Relaxed structures from a DFT study of these cases:
- B on Si's site with added H near the interface of HfO2/SiO2 on Si0.75Ge0.25(001) strained to Si
- B on Si's site near the interface of HfO2/SiO2 on Si0.75Ge0.25(001) strained to Si

They can include metastable forms and reference structures, such as a clean host or a free molecule. Learned potentials proposed many of the starting structures, and made any amorphous part.

A periodic cell (BGe22H5Hf33O130Si99, charge -2), relaxed in HSE06:
290
Lattice="10.8885 0 0 0 10.8885 0 1.0626 -0.3853 38.1647" pbc="T T T"
O 2.839 2.75 0.069
O 8.311 8.125 0.121
Si 9.471 9.262 0.233
Si 4.038 3.848 0.255
Si 1.991 7.062 0.326
Si 4.057 9.385 0.313
Si 1.595 1.737 0.357
Si 7.199 6.983 0.43
Si 7.484 1.795 0.534
Si 9.12 3.557 0.526
Si 0.236 8.135 1.535
Ge 2.82 0.051 1.581
Si 8.502 0.039 1.664
Si 5.66 2.768 1.651
Si 3.058 5.498 1.658
Ge 5.579 8.177 1.658
Ge 0.061 2.749 1.785
Ge 8.291 5.387 1.763
Si 4.28 1.371 2.983
Ge 1.549 4.205 3.027
Si 9.798 6.785 2.994
Si 1.509 9.518 3.008
Ge 7.009 9.607 3.006
Si 4.326 6.794 3.135
Si 9.757 1.286 3.199
Si 6.903 4.09 3.168
Si 5.603 0.035 4.409
Ge 2.916 2.732 4.401
Si 2.907 8.192 4.395
Ge 8.391 8.152 4.385
Si 0.248 -0.044 4.503
Si 8.338 2.709 4.452
Si 0.189 5.502 4.462
Si 5.637 5.47 4.548
Si 6.962 1.37 5.78
Si 4.251 4.103 5.821
Si 9.726 4.09 5.811
Si 1.559 6.847 5.776
Si 4.274 9.541 5.803
Si 9.729 9.521 5.803
Si 1.569 1.364 5.852
Si 7.024 6.831 5.866
Si 2.971 0.048 7.2
Ge 8.343 0.007 7.164
Ge 5.593 2.704 7.184
Si 11.085 2.74 7.211
Ge 2.882 5.469 7.191
Si 8.393 5.463 7.197
Ge 11.065 8.147 7.188
Si 5.644 8.199 7.217
Si 4.252 1.391 8.646
Si 9.703 1.38 8.57
Si 1.58 4.059 8.606
Ge 6.984 4.114 8.574
Si 4.303 6.795 8.576
Si 9.715 6.798 8.61
Ge 1.562 9.571 8.562
Si 6.992 9.564 8.611
Si 11.039 0.024 9.926
Si 11.097 5.433 9.932
Si 5.696 0.09 9.988
Ge 8.294 2.673 10.019
Si 3.076 2.903 10.022
Si 5.619 5.453 9.979
Ge 2.956 8.173 9.973
Si 8.364 8.198 9.954
Si 1.597 1.437 11.07
Si 9.699 4.114 11.268
Si 1.545 6.788 11.322
Si 6.99 6.83 11.271
Si 4.369 9.584 11.287
Si 9.679 9.581 11.35
Si 6.848 1.472 11.57
Si 4.698 4.231 11.793
Ge 2.981 0.169 12.492
Ge 11.062 2.644 12.501
H 5.536 5.272 12.674
Ge 8.295 5.423 12.678
Si 2.955 5.537 12.72
Ge 5.669 8.186 12.729
Si 11.085 8.191 12.65
Si 8.303 0.01 12.791
B 5.706 2.677 12.788
Si 1.667 9.6 13.825
Si 4.439 1.489 13.903
Ge 1.531 4.066 13.873
Si 9.782 1.324 14.049
Si 6.854 3.935 13.985
Si 9.723 6.835 14.021
Si 4.225 6.916 14.186
Ge 7.016 9.522 14.333
Si 2.717 2.5 15.135
Si 0.594 0.192 15.234
Si 8.636 2.971 15.239
Si 10.854 5.186 15.189
Si 5.851 5.663 15.341
Si 3.293 8.817 15.307
Si 5.043 10.523 15.296
Si 8.22 7.787 15.567
O 1.694 1.327 15.659
O 9.715 4.121 15.768
O 7.092 6.638 15.804
H 0.71 5.787 16.319
O 3.091 3.276 16.536
O 8.132 2.208 16.623
H 5.279 0.048 16.716
O 11.213 10.302 16.678
O 5.182 5.329 16.821
O 2.504 8.702 16.801
O 8.854 8.019 17.1
Si 1.281 9.386 17.616
Si 7.879 2.696 18.121
Si 2.608 3.369 18.055
O 6.48 3.504 18.169
O 1.085 3.967 18.21
Si 5.323 4.626 18.237
O 10.053 5.91 18.198
Si 9.79 7.501 18.308
O 11.209 8.27 18.31
O 9.242 3.451 18.632
O 2.671 1.904 18.725
O 3.829 4.206 18.758
Si 10.519 4.468 18.766
O 1.932 10.252 18.84
O 7.544 1.453 19.091
O 5.917 5.578 19.432
Si 2.049 0.755 19.637
O 9.046 7.758 19.78
O 11.44 1.273 20.041
O 6.676 10.064 20.132
Si 7.547 0.536 20.389
O 10.731 4.67 20.36
O 9.126 0.221 20.666
Si 6.362 5.174 20.927
O 2.909 0.587 21.002
Si 10.399 1.018 21.212
O 7.808 4.539 21.25
Si 9.199 7.972 21.369
Hf 5.998 8.77 21.418
O 5.266 4.151 21.588
O 6.348 6.636 21.66
O 7.052 1.214 21.77
O 3.238 5.761 21.831
O 10.33 8.939 21.828
Hf 9.712 4.451 21.945
O 10.03 2.394 22.071
O 4.154 8.228 22.068
O 9.322 6.556 22.221
O 7.836 8.52 22.182
O 2.831 3.155 22.326
Si 3.876 4.367 22.341
O 1.556 7.71 22.315
O 11.086 0.281 22.489
Si 3.012 7.187 22.535
O 5.442 10.226 22.721
Hf 3.107 1.038 22.894
O 11.264 4.796 23.304
Hf 0.702 9.24 23.296
O 2.607 9.963 23.442
Hf 7.566 6.603 23.457
Hf 6.57 0.84 23.65
O 4.869 1.908 23.711
O 1.584 1.824 23.889
O 3.835 4.59 24.002
O 6.458 4.986 23.99
Hf 10.434 1.545 24.097
O 8.842 4.853 24.109
O 8.399 1.968 24.161
O 3.339 7.199 24.209
O 5.876 7.582 24.214
Hf 1.836 3.83 24.328
Hf 4.452 9.18 24.268
O 11.454 7.828 24.825
Hf 10.413 6.029 24.87
O 8.709 7.423 24.928
O 10.638 10.613 24.891
O 6.216 10.147 25.042
Hf 5.035 5.903 25.15
O 3.708 0.32 25.248
Hf 7.494 3.595 25.171
O 10.996 3.056 25.419
O 1.362 5.481 25.608
O 6.558 1.669 25.668
Hf 4.523 2.172 25.848
O 2.706 3.006 26.051
O 5.577 3.996 26.101
Hf 2.15 7.309 26.166
O 3.702 8.764 26.178
O 6.687 6.263 26.496
O 3.744 6.013 26.668
O 8.607 9.757 26.671
O 9.778 5.994 26.754
Hf 6.826 -0.246 26.896
Hf 8.296 7.567 26.925
Hf 10.527 10.42 26.944
O 1.457 0.764 27.021
O 1.28 9.115 27.034
O 7.979 3.744 27.069
Hf 3.022 10.459 27.07
O 9.927 1.446 27.206
Hf 0.935 2.703 27.313
O 4.689 0.903 27.51
O 6.493 8.832 27.718
Hf 6.505 4.909 28.056
O 1.938 6.894 28.225
O 9.971 7.926 28.172
O 7.256 1.136 28.331
O 10.382 3.908 28.354
Hf 8.87 2.491 28.539
O 2.234 3.779 28.478
O 4.901 3.687 28.645
Hf 3.376 5.461 28.654
O 8.022 6.164 28.701
Hf 9.954 5.852 28.898
O 5.212 6.399 29.004
O 2.772 9.707 29.041
O 10.618 10.319 29.026
Hf 0.826 8.501 29.137
Hf 5.59 1.875 29.36
O 0.915 1.862 29.52
Hf 5.761 8.336 29.548
O 7.295 3.456 29.568
O 5.404 10.491 29.817
O 3.722 1.505 30.052
O 11.06 6.925 30.264
O 9.263 1.859 30.423
Hf 2.35 2.966 30.362
O 2.885 5.099 30.535
O 7.373 8.214 30.53
Hf 10.888 0.475 30.742
Hf 3.608 10.366 30.689
O 9.541 4.635 30.91
O 0.889 9.346 31.044
O 4.414 8.483 31.056
O 5.847 2.489 31.402
Hf 7.925 3.231 31.562
O 1.94 0.832 31.757
O 1.059 3.673 31.825
Si 10.578 4.481 32.13
Si 7.712 8.396 32.097
O 3.507 3.378 32.217
O 7.068 4.914 32.24
O 9.17 7.83 32.342
Hf 11.159 7.855 32.315
O 9.876 0.09 32.435
O 2.396 7.203 32.417
O 7.47 9.938 32.483
Hf 2.513 5.176 32.626
Si 4.825 2.589 32.675
O 7.809 1.689 32.779
O 11.24 5.799 32.769
O 6.507 7.578 32.91
O 3.205 9.829 32.858
O 4.244 1.103 33.017
Si 8.41 0.237 33.093
O 4.732 5.945 33.098
Hf 4.052 7.942 33.131
Si 2.735 0.463 33.151
O 9.765 3.574 33.233
Si 6.38 5.929 33.255
O 5.422 3.295 34.012
O 11.169 8.709 34.095
O 1.911 0.773 34.461
O 2.448 5.197 34.577
O 8.26 0.058 34.71
O 7.186 5.833 34.661
Si 9.978 3.418 34.903
O 3.416 7.598 34.972
O 11.507 2.868 35.223
O 8.784 2.483 35.408
O 9.622 4.896 35.425
O 9.256 7.447 35.392
O 3.479 2.514 35.47
Si 5.104 2.772 35.55
Si 10.747 8.126 35.539
O 6.189 1.544 35.649
Si 1.95 1.937 35.607
Si 8.481 6.048 35.639
Si 2.441 6.439 35.615
Si 7.8 1.224 35.734
O 11.818 6.963 35.852
O 5.438 3.757 36.795
O 10.812 9.185 36.786
O 1.864 1.238 37.052
O 2.833 5.873 37.077
O 7.861 5.979 37.125
O 8.111 0.776 37.233
H 10.643 3.58 37.347
H 5.764 9.572 37.263
O 4.005 7.908 37.984

A periodic cell (BGe22H5Hf33O130Si99, charge -2), relaxed in HSE06:
290
Lattice="10.8885 0 0 0 10.8885 0 1.0626 -0.3853 38.1647" pbc="T T T"
O 2.841 2.749 0.072
O 8.314 8.124 0.124
Si 9.473 9.261 0.235
Si 4.042 3.845 0.257
Si 1.994 7.062 0.326
Si 4.059 9.385 0.317
Si 1.597 1.736 0.359
Si 7.201 6.983 0.433
Si 7.486 1.795 0.534
Si 9.121 3.558 0.528
Si 0.238 8.133 1.536
Ge 2.821 0.05 1.585
Si 8.503 0.039 1.662
Si 5.662 2.765 1.653
Si 3.064 5.498 1.657
Ge 5.581 8.178 1.662
Ge 0.062 2.749 1.787
Ge 8.292 5.387 1.767
Si 4.283 1.369 2.986
Ge 1.556 4.205 3.023
Si 9.801 6.785 2.997
Si 1.509 9.516 3.011
Ge 7.012 9.611 3.006
Si 4.329 6.792 3.138
Si 9.757 1.284 3.198
Si 6.903 4.089 3.172
Si 5.605 0.035 4.414
Ge 2.92 2.732 4.402
Si 2.907 8.187 4.396
Ge 8.393 8.156 4.384
Si 0.245 -0.046 4.505
Si 8.337 2.706 4.454
Si 0.2 5.5 4.46
Si 5.64 5.47 4.556
Si 1.572 1.359 5.848
Si 6.96 1.372 5.789
Si 4.253 4.099 5.827
Si 9.735 4.088 5.8
Si 1.56 6.846 5.783
Si 4.277 9.531 5.8
Si 9.729 9.52 5.81
Si 7.033 6.833 5.867
Si 2.977 0.042 7.189
Ge 8.338 0.001 7.173
Ge 5.608 2.722 7.198
Si 11.077 2.728 7.205
Ge 2.892 5.475 7.199
Si 8.417 5.468 7.183
Ge 11.066 8.149 7.197
Si 5.645 8.193 7.221
Si 4.282 1.369 8.633
Si 9.7 1.374 8.577
Si 1.525 4.101 8.592
Ge 7.014 4.138 8.569
Si 4.303 6.805 8.595
Si 9.718 6.799 8.622
Ge 1.569 9.571 8.563
Si 6.987 9.556 8.621
Si 11.015 -0.008 9.921
Si 2.936 2.79 9.928
Si 5.698 0.079 10.005
Ge 8.295 2.677 10.015
Si 5.612 5.44 9.978
Si 11.093 5.46 9.975
Ge 2.944 8.169 9.984
Si 8.348 8.182 9.96
H 5.497 2.768 10.259
Si 1.535 1.387 11.125
Si 4.657 3.724 11.306
Si 9.69 4.108 11.279
Si 6.962 6.824 11.284
Si 4.371 9.564 11.292
Si 1.603 6.757 11.372
Si 9.674 9.55 11.364
Si 6.833 1.494 11.553
Ge 2.992 0.155 12.51
Ge 11.056 2.663 12.543
Si 3.117 5.437 12.614
Ge 8.271 5.424 12.682
Si 11.099 8.17 12.654
Si 8.301 0.006 12.779
B 5.691 2.686 12.813
Ge 5.666 8.178 12.758
Ge 1.588 4.1 13.843
Si 1.657 9.599 13.838
Si 4.436 1.492 13.93
Si 6.824 3.941 14.001
Si 9.715 6.834 14.02
Si 9.763 1.317 14.056
Si 4.201 6.888 14.176
Ge 7.026 9.524 14.338
Si 2.705 2.509 15.138
Si 0.583 0.201 15.246
Si 8.626 2.979 15.227
Si 10.872 5.184 15.159
Si 3.29 8.804 15.308
Si 5.045 10.509 15.301
Si 5.84 5.684 15.354
Si 8.221 7.788 15.573
O 1.678 1.341 15.668
O 9.722 4.118 15.728
O 7.094 6.638 15.819
H 0.705 5.781 16.306
O 3.086 3.282 16.539
O 8.109 2.237 16.615
H 5.275 0.024 16.725
O 11.214 10.304 16.689
O 5.175 5.333 16.828
O 2.503 8.696 16.805
O 8.858 8.026 17.103
Si 1.285 9.385 17.622
Si 7.87 2.706 18.121
Si 2.603 3.373 18.058
O 6.47 3.509 18.189
O 1.08 3.968 18.212
Si 5.314 4.633 18.246
O 10.053 5.913 18.194
Si 9.792 7.504 18.31
O 11.212 8.272 18.319
O 9.237 3.459 18.624
O 2.67 1.908 18.728
O 3.821 4.213 18.764
Si 10.515 4.472 18.765
O 1.94 10.252 18.843
O 7.55 1.453 19.082
O 5.908 5.589 19.437
Si 2.05 0.757 19.637
O 9.046 7.758 19.782
O 11.439 1.271 20.04
O 6.676 10.069 20.13
Si 7.546 0.541 20.386
O 10.725 4.674 20.36
O 9.123 0.225 20.669
Si 6.36 5.18 20.93
O 2.909 0.59 21.004
Si 10.399 1.02 21.213
O 7.806 4.543 21.248
Si 9.199 7.975 21.37
Hf 5.998 8.774 21.417
O 5.265 4.155 21.59
O 6.348 6.641 21.664
O 7.048 1.221 21.765
O 3.238 5.765 21.832
O 10.33 8.942 21.829
Hf 9.709 4.454 21.946
O 10.031 2.398 22.07
O 4.156 8.231 22.07
O 9.321 6.56 22.225
O 7.836 8.525 22.183
O 2.83 3.159 22.327
Si 3.876 4.371 22.342
O 1.557 7.714 22.315
O 11.085 0.284 22.49
Si 3.013 7.191 22.536
O 5.444 10.229 22.72
Hf 3.107 1.042 22.895
O 11.263 4.799 23.305
Hf 0.702 9.243 23.296
O 2.607 9.967 23.442
Hf 7.566 6.608 23.459
Hf 6.57 0.845 23.647
O 4.869 1.912 23.711
O 1.583 1.828 23.89
O 3.835 4.593 24.003
O 6.458 4.99 23.992
Hf 10.434 1.549 24.097
O 8.842 4.857 24.11
O 8.399 1.972 24.159
O 3.339 7.202 24.21
O 5.876 7.585 24.218
Hf 1.835 3.834 24.328
Hf 4.453 9.184 24.268
O 11.454 7.832 24.825
Hf 10.413 6.033 24.87
O 8.709 7.428 24.93
O 10.638 10.617 24.892
O 6.217 10.152 25.041
O 3.708 0.324 25.248
Hf 7.493 3.598 25.172
Hf 5.035 5.907 25.151
O 10.995 3.06 25.419
O 1.363 5.485 25.608
O 6.559 1.674 25.667
Hf 4.523 2.175 25.848
O 2.706 3.009 26.051
O 5.577 3.999 26.102
Hf 2.15 7.313 26.167
O 3.703 8.767 26.178
O 6.687 6.265 26.497
O 3.744 6.017 26.669
O 8.608 9.761 26.672
O 9.779 5.997 26.755
Hf 6.827 -0.242 26.895
Hf 8.297 7.57 26.927
Hf 10.528 10.424 26.945
O 1.457 0.767 27.022
O 1.28 9.118 27.035
O 7.979 3.747 27.07
Hf 3.023 10.463 27.07
O 9.927 1.449 27.207
Hf 0.936 2.706 27.314
O 4.69 0.906 27.51
O 6.494 8.836 27.718
Hf 6.506 4.912 28.057
O 1.938 6.898 28.225
O 9.972 7.929 28.174
O 7.256 1.139 28.331
O 10.383 3.911 28.355
Hf 8.87 2.494 28.54
O 2.235 3.783 28.478
O 4.902 3.69 28.647
Hf 3.376 5.464 28.655
O 8.023 6.167 28.703
Hf 9.955 5.855 28.899
O 5.213 6.403 29.005
O 2.773 9.71 29.041
O 10.619 10.322 29.027
Hf 0.827 8.504 29.137
Hf 5.59 1.877 29.361
O 0.916 1.865 29.52
Hf 5.762 8.34 29.548
O 7.295 3.458 29.569
O 5.404 10.494 29.818
O 3.723 1.508 30.052
O 11.06 6.928 30.264
O 9.263 1.861 30.424
Hf 2.351 2.969 30.362
O 2.885 5.102 30.535
O 7.373 8.216 30.53
Hf 10.889 0.478 30.743
Hf 3.608 10.368 30.69
O 9.542 4.637 30.912
O 0.891 9.348 31.045
O 4.414 8.486 31.057
O 5.848 2.491 31.403
Hf 7.925 3.233 31.563
O 1.941 0.834 31.758
O 1.06 3.675 31.825
Si 10.579 4.483 32.131
Si 7.713 8.399 32.097
O 3.508 3.381 32.218
O 7.069 4.916 32.242
O 9.171 7.833 32.342
Hf 11.16 7.858 32.315
O 9.877 0.092 32.435
O 2.397 7.205 32.418
O 7.471 9.941 32.484
Hf 2.514 5.178 32.627
Si 4.826 2.591 32.677
O 7.81 1.692 32.78
O 11.241 5.801 32.77
O 6.509 7.581 32.911
O 3.206 9.831 32.859
O 4.245 1.106 33.018
Si 8.411 0.239 33.094
O 4.733 5.947 33.099
Hf 4.053 7.944 33.132
Si 2.736 0.465 33.152
O 9.767 3.575 33.234
Si 6.381 5.932 33.256
O 5.423 3.297 34.013
O 11.17 8.71 34.096
O 1.912 0.775 34.462
O 2.45 5.199 34.578
O 8.262 0.059 34.711
O 7.186 5.836 34.664
Si 9.98 3.419 34.905
O 3.417 7.6 34.973
O 11.508 2.87 35.226
O 8.785 2.484 35.409
O 9.623 4.897 35.427
O 9.257 7.448 35.395
O 3.481 2.515 35.472
Si 10.748 8.127 35.54
O 6.19 1.544 35.648
Si 1.951 1.938 35.609
Si 5.106 2.773 35.551
Si 8.481 6.049 35.641
Si 2.442 6.441 35.615
Si 7.801 1.226 35.734
O 11.819 6.963 35.853
O 5.441 3.755 36.798
O 10.814 9.184 36.788
O 1.866 1.238 37.054
O 2.835 5.874 37.078
O 7.863 5.979 37.128
O 8.111 0.777 37.233
H 5.767 9.573 37.268
H 10.645 3.584 37.351
O 4.007 7.909 37.985
